Relaxed structures: amorphous Hf80Al20 oxynitride with 48% N

A learned potential made each cell by melting and quenching, and DFT then relaxed it at 0 K.

A cell of the glass, with its volume free (Al8Hf33N30O33), relaxed in r2SCAN+rVV10:
104
Lattice="10.7856 0 0 0 10.7856 0 0 0 10.7856" pbc="T T T"
Hf 1.006 8.189 0.035
N 7.456 9.214 0.035
O 5.587 6.988 0.085
O 4.493 1.355 0.237
O 9.307 4.075 0.447
Hf 9.543 10.283 0.385
Hf 0.299 3.016 0.503
Al 9.122 5.899 0.556
N 2.505 6.289 0.572
Hf 2.983 0.014 0.917
O 4.06 3.812 0.925
Hf 3.919 7.72 1.079
N 10.559 6.923 1.205
N 0.656 10.024 1.337
O 7.148 1.132 1.441
N 1.981 1.925 1.352
Hf 5.742 2.723 1.459
N 4.997 9.7 1.478
N 7.947 6.771 1.747
Hf 6.767 8.559 2.042
O 0.988 4.17 2.09
O 8.817 9.488 2.289
Hf 1.364 6.184 2.393
Al 9.42 7.734 2.572
N 2.789 7.741 2.744
Hf 0.834 0.817 2.78
Hf 2.844 3.269 2.82
O 9.786 1.693 2.868
O 6.089 4.052 2.93
O 5.499 7.074 2.955
O 2.742 10.613 3.004
O 4.587 1.907 3.061
O 8.823 4.525 3.33
Hf 8.108 0.412 3.356
Hf 7.301 5.712 3.453
O 0.137 7.776 3.54
O 3.014 5.264 3.559
N 6.59 9.835 3.845
Hf 4.646 10.624 3.924
Hf 10.291 3.443 4.045
Hf 1.769 8.942 3.993
N 1.529 2.409 4.161
O 0.433 5.277 4.288
N 8.409 7.474 4.347
Hf 4.072 7.064 4.429
O 0.506 10.466 4.421
O 7.419 1.907 4.484
Hf 5.653 3.003 4.751
O 3.688 9.048 4.863
O 1.927 7.249 5.194
O 8.846 10.604 5.193
N 3.813 3.547 5.335
O 6.573 4.949 5.331
Hf 10.282 6.863 5.337
Hf 2.126 4.951 5.539
N 4.53 0.911 5.598
Hf 7.423 8.792 5.589
O 5.758 7.673 5.782
N 9.658 3.173 5.95
Hf 2.582 1.833 6.006
Al 10.464 10.363 6.006
Hf 8.198 1.785 6.388
N 3.672 6.035 6.425
N 10.726 8.561 6.524
O 0.979 0.684 6.746
O 8.869 6.167 6.738
O 6.86 0.129 6.923
N 6.374 2.866 6.871
N 1.794 3.467 6.937
N 0.58 5.853 6.946
Hf 7.511 4.783 7.167
Al 5.059 6.915 7.223
Al 5.299 1.017 7.32
Hf 4.413 4.014 7.347
Hf 2.069 7.566 7.288
O 9.457 0.371 7.572
Hf 0.051 4.023 7.647
N 7.872 8.541 7.819
N 3.92 2.1 8.034
O 2.111 9.55 7.995
Hf 9.951 7.418 8.245
O 4.044 7.94 8.189
Al 7.968 10.328 8.207
O 8.724 3.441 8.332
N 6.041 5.738 8.28
Hf 0.625 0.086 8.67
Al 3.59 9.452 8.938
O 5.044 10.456 8.876
N 1.153 7.031 9.079
N 3.574 4.621 9.156
O 7.497 0.816 9.415
Hf 7.169 7.566 9.516
N 8.756 6.415 9.614
N 10.354 9.264 9.58
N 1.094 3.818 9.658
O 2.127 0.784 9.773
Al 2.009 5.483 9.772
Hf 3.128 2.622 9.872
Hf 8.269 2.643 10.074
Hf 5.161 5.091 10.304
N 10.014 1.377 10.484
N 6.519 3.608 10.57
N 2.943 9.041 10.617
Hf 6.055 10.722 10.687

A cell of the glass, with its volume free (Al8Hf30N28O30), relaxed in r2SCAN+rVV10:
96
Lattice="10.7157 0 0 0 10.7157 0 0 0 10.7157" pbc="T T T"
N 10.358 3.652 0.004
N 4.715 2.578 0.088
N 7.602 3.114 0.064
N 5.417 8.174 0.124
N 2.138 1.467 0.3
N 4.872 5.434 0.42
N 0.742 8.557 0.373
N 9.656 0.555 0.528
Al 3.809 6.98 0.776
O 8.552 8.519 0.837
N 7.622 5.74 0.883
Hf 9.199 2.557 1.285
N 6.622 0.214 1.379
Hf 6.236 4.082 1.401
Hf 1.006 4.71 1.415
O 3.35 8.565 1.673
Hf 3.382 2.212 1.795
N 2.506 6.16 1.926
Hf 8.495 10.277 1.94
Hf 5.167 9.464 2.013
N 10.507 6.42 2.224
Hf 8.348 7.054 2.214
Hf 1.365 7.891 2.245
O 3.688 0.441 2.626
N 2.096 3.55 2.668
O 10.095 3.868 2.734
O 6.514 8.016 2.686
O 4.774 3.379 2.822
N 7.448 3.358 3.011
O 9.407 1.181 3.098
O 5.485 5.597 3.283
Hf 3.4 4.946 3.477
N 9.242 9.092 3.457
Al 10.151 5.584 3.855
N 1.424 9.124 4.034
O 8.438 6.205 4.064
N 4.74 9.265 4.16
Hf 9.032 2.91 4.265
Hf 5.476 7.316 4.395
Hf 3.018 10.456 4.423
Hf 6.072 4.042 4.486
Hf 10.405 10.578 4.614
N 3.389 6.669 4.909
Hf 8.823 8.014 5.135
O 10.153 4.364 5.184
O 0.048 6.782 5.167
N 4.083 3.912 5.394
O 1.432 0.644 5.539
O 7.053 0.442 5.576
N 6.841 8.275 5.588
O 4.306 0.895 5.696
O 9.588 1.585 5.697
O 7.536 3.284 5.779
Hf 1.805 7.805 5.77
Hf 5.569 9.972 5.971
N 6.12 5.68 6.122
N 9.648 9.639 6.168
O 3.116 9.416 6.38
Hf 3.808 5.635 6.77
Hf 7.945 1.512 6.858
Hf 4.185 2.522 6.936
Hf 10.4 5.242 6.93
O 9.01 7.134 7.152
N 1.751 6.051 7.268
Hf 1.736 0.02 7.474
Hf 6.692 7.375 7.454
O 6.12 2.285 7.603
Hf 6.622 4.381 7.634
Al 9.917 8.649 7.617
O 0.539 3.692 7.736
O 4.63 7.299 7.742
N 1.014 8.604 7.76
O 6.029 9.311 7.879
O 8.744 4.286 7.974
N 2.767 1.781 8.209
N 4.526 4.282 8.21
N 0.262 0.713 8.847
O 7.879 0.895 8.827
N 7.017 5.955 8.971
Hf 1.412 7.077 9.016
Hf 4.452 8.865 9.199
O 9.236 9.156 9.151
Hf 1.089 2.797 9.34
O 2.685 10.089 9.354
Al 9.321 0.211 9.454
O 4.983 0.142 9.655
O 10.176 6.484 9.653
Al 3.523 1.123 9.777
O 3.118 7.329 9.867
Al 4.056 4.235 9.998
Hf 8.709 4.869 9.966
O 2.253 4.303 10.282
Hf 6.435 1.336 10.39
Al 9.822 8.083 10.464
Al 6.25 6.538 10.56
Hf 1.032 10.564 10.615

A cell of the glass, with its volume free (Al8Hf33N30O33), relaxed in r2SCAN+rVV10:
104
Lattice="10.8211 0 0 0 10.8211 0 0 0 10.8211" pbc="T T T"
Hf 0.337 6.971 0.022
N 2.633 7.348 0.107
N 4.592 5.246 0.259
Hf 8.213 5.733 0.387
N 0.744 1.68 0.52
Hf 6.996 2.728 0.539
O 5.001 2.219 0.579
N 1.754 4.813 0.655
O 8.876 1.896 0.842
N 4.313 10.298 0.936
Hf 3.448 3.545 0.993
Hf 0.043 3.709 0.963
N 9.917 5.457 1.338
N 5.392 7.79 1.47
O 7.672 9.869 1.485
O 1.775 10.347 1.681
N 7.983 7.195 1.836
N 7.08 4.432 1.908
N 0.424 7.612 1.905
Hf 5.472 5.767 2.155
Al 4.117 8.963 2.17
Hf 2.148 6.26 2.345
Hf 8.553 0.592 2.46
O 6.707 1.668 2.453
N 3.198 2.061 2.472
Hf 4.867 0.833 2.551
Hf 1.24 1.363 2.7
O 10.381 0 2.798
N 3.684 4.761 2.773
O 0.033 3.042 2.868
Hf 9.661 6.675 3.131
Hf 6.936 8.397 3.076
Hf 0.944 9.173 3.141
N 2.806 8.086 3.207
N 5.146 9.696 3.589
O 0.858 5.602 3.698
Hf 7.598 3.677 3.758
O 8.689 1.942 4.025
N 5.654 6.919 3.968
O 7.846 10.073 4.233
Hf 3.654 3.165 4.253
O 10.391 8.379 4.312
O 1.613 10.808 4.366
N 9.03 5.031 4.51
O 8.168 7.551 4.625
N 4.805 1.397 4.728
O 1.704 2.532 4.654
Hf 0.081 4.006 4.745
N 5.894 4.005 4.772
Hf 4.129 8.004 4.763
Al 5.7 5.715 5.359
Al 9.064 9.021 5.376
Hf 6.06 10.573 5.36
Al 8.933 1.336 5.693
O 3.994 6.234 5.806
Hf 0.943 0.866 6.012
O 10.347 2.381 5.971
Al 8.569 6.317 6.162
N 7.23 1.378 6.28
O 3.668 3.624 6.278
N 9.855 10.609 6.269
O 1.093 4.765 6.405
N 4.75 9.135 6.375
Hf 5.492 2.477 6.512
O 6.736 6.52 6.614
O 9.408 7.885 6.857
O 7.227 9.524 6.907
O 2.521 1.389 7.149
N 1.646 9.35 7.129
Hf 2.91 5.26 7.211
N 9.014 5.002 7.424
Hf 3.488 10.437 7.379
O 6.238 3.951 7.673
Hf 6.016 8.069 7.708
N 5.185 0.842 7.888
Hf 10.301 9.428 7.977
Hf 7.365 0.405 8.229
Hf 10.808 4.628 8.185
Al 7.938 3.825 8.313
O 8.585 2.135 8.435
O 0.772 2.775 8.506
N 4.148 6.862 8.485
Al 2.515 2.523 8.562
Hf 2.213 8.079 8.644
N 1.328 6.11 8.812
O 0.54 0.294 8.921
N 3.422 4.135 8.922
Hf 5.474 5.139 9.245
N 3.443 9.684 9.29
N 8.873 10.155 9.369
O 6.141 9.423 9.45
Hf 10.135 1.647 9.72
O 6.53 7.022 9.652
O 0.648 8.785 9.779
O 3.015 1.486 9.903
O 9.957 3.849 9.962
N 7.234 4.25 9.995
Hf 4.861 0.503 10.059
O 6.793 1.102 10.089
Al 2.803 5.62 10.087
O 9.219 7.32 10.175
Hf 4.561 8.024 10.467
Hf 1.804 10.731 10.55
Hf 7.845 8.83 10.576

A cell of the glass, with its volume free (Al8Hf32N30O31), relaxed in r2SCAN+rVV10:
101
Lattice="10.8297 0 0 0 10.8297 0 0 0 10.8297" pbc="T T T"
O 10.313 6.728 0.249
N 5.043 8.629 0.261
N 2.935 10.71 0.344
Hf 7.013 2.094 0.448
O 6.023 3.864 0.622
O 7.787 8.267 0.641
N 10.24 9.631 0.605
Hf 3.991 4.399 1.003
Hf 9.161 5.199 0.958
O 0.113 1.657 1.138
N 7.762 0.276 1.237
Hf 6.21 7.125 1.191
Al 3.97 1.172 1.3
O 8.548 3.259 1.319
Al 3.839 9.422 1.395
N 2.086 5.191 1.648
Al 1.897 7.052 1.694
N 3.307 2.725 1.939
Hf 9.552 8.055 1.924
Hf 1.296 3.173 2.086
Hf 9.68 0.223 2.28
O 4.747 10.708 2.32
O 5.051 5.661 2.533
O 10.4 4.45 2.6
N 8.448 6.314 2.624
N 3.064 8.226 2.558
Hf 6.675 10.079 2.823
N 0.476 7.45 2.933
O 0.76 10.745 2.967
N 6.047 8.093 3.12
N 8.687 9.389 3.219
O 6.831 3.003 3.367
Hf 8.778 3.254 3.355
Hf 1.597 9.078 3.841
N 9.398 1.429 4.031
Hf 5.497 4.331 4.037
N 1.284 2.779 4.087
Hf 10.521 5.88 4.125
Hf 4.231 7.312 4.101
O 6.588 0.309 4.544
Hf 7.51 7.277 4.467
Hf 0.679 0.971 4.826
O 2.504 10.816 4.772
O 4.375 2.784 5.018
O 9.281 4.359 4.963
N 3.927 5.468 5.085
Al 8.102 0.886 5.225
Hf 2.551 3.898 5.224
N 6.801 5.373 5.181
O 0.082 9.705 5.184
O 9.485 7.197 5.264
N 2.714 8.24 5.417
N 1.004 5.39 5.634
O 5.449 7.645 5.711
O 4.739 10.211 6.048
Hf 5.21 1.336 6.055
O 7.66 8.591 6.149
N 7.168 2.14 6.399
Hf 9.687 8.895 6.456
O 8.882 0.021 6.571
Hf 8.234 3.971 6.641
Hf 1.983 6.822 6.71
Hf 2.755 10.093 6.674
O 1.247 0.791 6.796
Hf 5.608 5.945 6.865
N 2.203 3.561 7.231
Hf 5.98 9.032 7.214
Al 0.523 4.51 7.311
O 0.624 8.24 7.288
N 9.954 3.382 7.659
N 3.785 1.054 7.779
Al 2.106 1.862 7.919
O 5.142 4.167 7.948
N 7.542 5.397 7.881
O 3.6 6.208 7.855
Hf 7.895 1.054 8.126
Al 3.429 4.421 8.307
O 3.882 9.091 8.261
N 6.028 7.405 8.44
N 0.817 5.956 8.459
N 6.569 10.482 8.687
O 9.061 8.21 8.785
Al 7.784 6.927 8.892
O 1.158 9.74 9.123
O 1.132 1.822 9.399
N 7.674 2.812 9.421
Hf 0.361 7.933 9.409
Hf 4.536 0.062 9.507
N 9.39 0.634 9.46
Hf 6.437 4.488 9.524
Hf 10.032 2.601 9.551
Hf 4.096 7.535 9.661
N 3.041 4.216 10.023
Hf 1.414 5.324 10.372
Hf 8.412 9.914 10.433
O 7.69 5.918 10.474
Hf 0.959 0.142 10.634
O 5.052 5.991 10.631
N 2.112 7.363 10.602
N 5.184 1.424 10.772
O 10.658 4.1 10.77

A cell of the glass, with its volume free (Al8Hf33N30O33), relaxed in r2SCAN+rVV10:
104
Lattice="10.9347 0 0 0 10.9347 0 0 0 10.9347" pbc="T T T"
N 1.546 9.341 0.176
Hf 0.011 7.817 0.402
Hf 4.082 2.667 0.456
O 2.617 6.911 0.508
Hf 7.966 10.492 0.624
N 9.852 9.903 0.693
Hf 3.469 8.861 0.827
Hf 7.121 7.353 0.883
Hf 4.324 5.843 0.986
O 7.875 3.705 1.054
Hf 9.27 5.195 1.159
O 0.866 1.307 1.283
O 0.158 6.057 1.623
O 0.089 3.58 1.714
O 2.905 4.281 1.708
N 5.005 7.625 1.821
Hf 0.673 10.278 1.868
N 7.536 9.017 2.171
O 7.68 0.822 2.334
N 4.759 2.07 2.294
Hf 6.759 2.62 2.281
Al 1.287 4.862 2.286
O 5.375 4.688 2.401
O 2.824 10.099 2.355
N 8.065 6.268 2.562
N 10.87 8.416 2.626
Al 0.533 2.091 2.958
Al 8.987 8.125 3.135
Al 5.928 8.514 3.115
O 10.801 0.413 3.439
Hf 3.884 0.575 3.402
O 2.275 2.086 3.532
O 5.639 10.236 3.5
Hf 3.886 3.725 3.629
Al 7.466 10.649 3.71
Hf 6.7 5.301 3.984
N 1.803 5.452 4.006
O 10.628 3.027 4.227
N 7.005 3.321 4.205
Hf 0.612 7.247 4.158
N 8.66 9.482 4.519
O 9.691 7.046 4.685
N 4.428 2.15 4.857
N 6.174 7.881 4.856
N 4.709 5.119 5.082
Hf 10.48 10.414 5.236
N 3.698 10.541 5.235
N 6.835 0.514 5.498
N 0.907 8.773 5.589
O 0.963 0.915 5.738
O 7.528 5.793 5.805
Hf 5.628 9.85 5.769
Al 5.131 6.723 5.936
Hf 8.162 7.897 5.948
Hf 6.078 2.402 5.954
Hf 2.906 1.514 6.109
Hf 10.83 2.642 6.051
Hf 2.529 5.318 6.067
O 3.549 7.499 6.079
O 9.53 1.029 6.32
Hf 2.678 9.288 6.459
N 1.877 3.356 6.595
O 9.638 9.323 6.947
O 9.625 3.99 7.175
Al 8.268 5.17 7.243
Hf 8.058 0.108 7.315
N 1.055 6.141 7.262
N 7.106 9.061 7.375
N 4.422 2.328 7.502
Hf 0.177 7.997 7.541
O 2.484 0.143 7.585
O 5.747 6.887 7.64
O 4.89 10.252 7.656
N 9.191 6.716 7.793
N 3.538 5.259 7.995
N 7.037 1.636 8.17
O 7.127 4.453 8.406
N 2.083 8.596 8.365
Hf 2.907 3.349 8.532
Hf 10.707 5.078 8.606
Hf 5.454 8.736 8.923
Hf 5.106 1.057 8.962
Hf 5.409 5.423 8.97
Hf 2.496 6.76 9.131
Hf 8.545 8.271 9.112
O 8.557 10.394 9.222
O 0.995 3.592 9.322
O 10.496 8.857 9.372
O 0.53 0.77 9.544
Hf 2.276 10.572 9.511
O 0.607 6.469 9.829
O 4.417 7.166 9.803
N 3.201 1.653 9.926
Hf 7.735 2.799 9.885
Al 10.121 10.693 9.964
O 9.582 4.157 10.169
N 4.231 9.997 10.222
O 4.021 4.398 10.286
N 6.916 8.817 10.33
N 9.107 1.459 10.636
N 5.946 2.149 10.678
Hf 10.892 2.438 10.768
O 6.148 5.758 10.891
N 8.987 6.955 10.889

A cell of the glass, with its volume free (Al8Hf33N30O33), relaxed in r2SCAN+rVV10:
104
Lattice="10.9668 0 0 0 10.9668 0 0 0 10.9668" pbc="T T T"
O 0.555 0.45 0.003
N 6.583 2.273 0.02
Hf 8.169 3.488 0.322
O 9.81 5.054 0.313
Al 4.703 2.831 0.473
N 8.101 7.133 0.543
N 2.88 2.19 0.579
Hf 0.738 2.627 0.672
O 6.185 8.833 0.863
N 10.426 9.059 0.997
N 4.625 4.797 1.097
Hf 6.084 6.705 1.15
O 9.62 2.297 1.177
O 1.489 6.884 1.223
Hf 8.324 9.091 1.328
Hf 4.225 9.338 1.276
O 2.464 10.307 1.342
O 1.441 4.407 1.419
O 4.074 7.37 1.54
Al 8.903 5.911 1.633
N 7.519 0.233 1.696
N 7.441 4.776 1.789
Al 0.28 7.787 2.121
Hf 0.546 10.568 2.135
N 5.097 2.14 2.245
Hf 2.893 5.731 2.339
Al 8.899 1.271 2.461
O 1.046 1.609 2.579
O 10.161 6.456 2.712
Al 6.08 0.665 2.764
Hf 5.693 4.139 2.844
O 4.866 10.306 2.841
Hf 3.106 2.06 2.863
O 9.7 10.841 3.232
N 7.953 8.391 3.294
N 0.88 9.007 3.304
N 5.517 6.172 3.647
N 3.394 3.906 3.701
O 8.987 2.293 3.926
N 2.322 6.437 4.195
Al 10.192 5.968 4.407
N 6.689 0.347 4.512
O 3.355 0.873 4.473
O 6.286 3.279 4.537
O 0.123 4.469 4.526
Hf 8.331 10.008 4.594
Hf 7.166 7.14 4.701
O 3.342 8.886 4.848
Al 10.327 2.918 4.97
O 8.568 5.691 5.036
Hf 4.822 10.3 5.014
Hf 4.207 7.06 5.083
Hf 1.392 8.603 5.145
Hf 2.119 4.457 5.315
O 10.609 7.402 5.284
O 5.797 8.526 5.34
Hf 7.61 1.998 5.614
Hf 5.068 4.11 5.998
N 0.665 2.221 6.117
O 8.359 8.549 6.147
O 1.176 10.421 6.098
N 9.147 3.25 6.346
N 8.677 0.239 6.375
Hf 2.611 1.146 6.366
N 3.57 5.587 6.351
N 3.424 3.022 6.639
N 6.272 6 6.56
N 4.199 10.861 6.857
N 6.573 3.167 6.995
Hf 8.02 4.819 6.95
Hf 10.567 0.464 7.065
Hf 10.011 7.638 7.233
O 1.107 7.763 7.182
O 1.414 4.646 7.369
Hf 10.676 3.523 7.846
N 9.755 5.618 7.83
Hf 2.502 6.528 7.825
N 4.068 7.813 7.776
Hf 8.024 9.966 8.143
Hf 5.985 7.263 8.179
N 10.132 9.61 8.204
O 6.108 9.278 8.43
O 10.208 1.693 8.527
O 8.107 7.668 8.54
Hf 4.09 9.723 8.464
O 2.425 1.335 8.592
Hf 2.696 3.388 8.661
O 6.984 0.778 8.768
Hf 6.401 2.765 8.942
N 7.823 4.326 9.346
N 4.575 3.516 9.543
O 2.097 9.561 9.457
N 2.717 5.602 9.644
Hf 8.871 6.178 9.716
N 0.754 3.612 9.794
O 10.83 7.214 9.767
O 5.635 6.437 10.043
Hf 0.154 9.317 9.975
O 8.224 9.962 10.244
Al 4.361 5.206 10.288
Hf 2.583 0.464 10.499
N 4.539 10.584 10.479
Hf 6.608 0.135 10.708
Hf 0.946 5.559 10.69
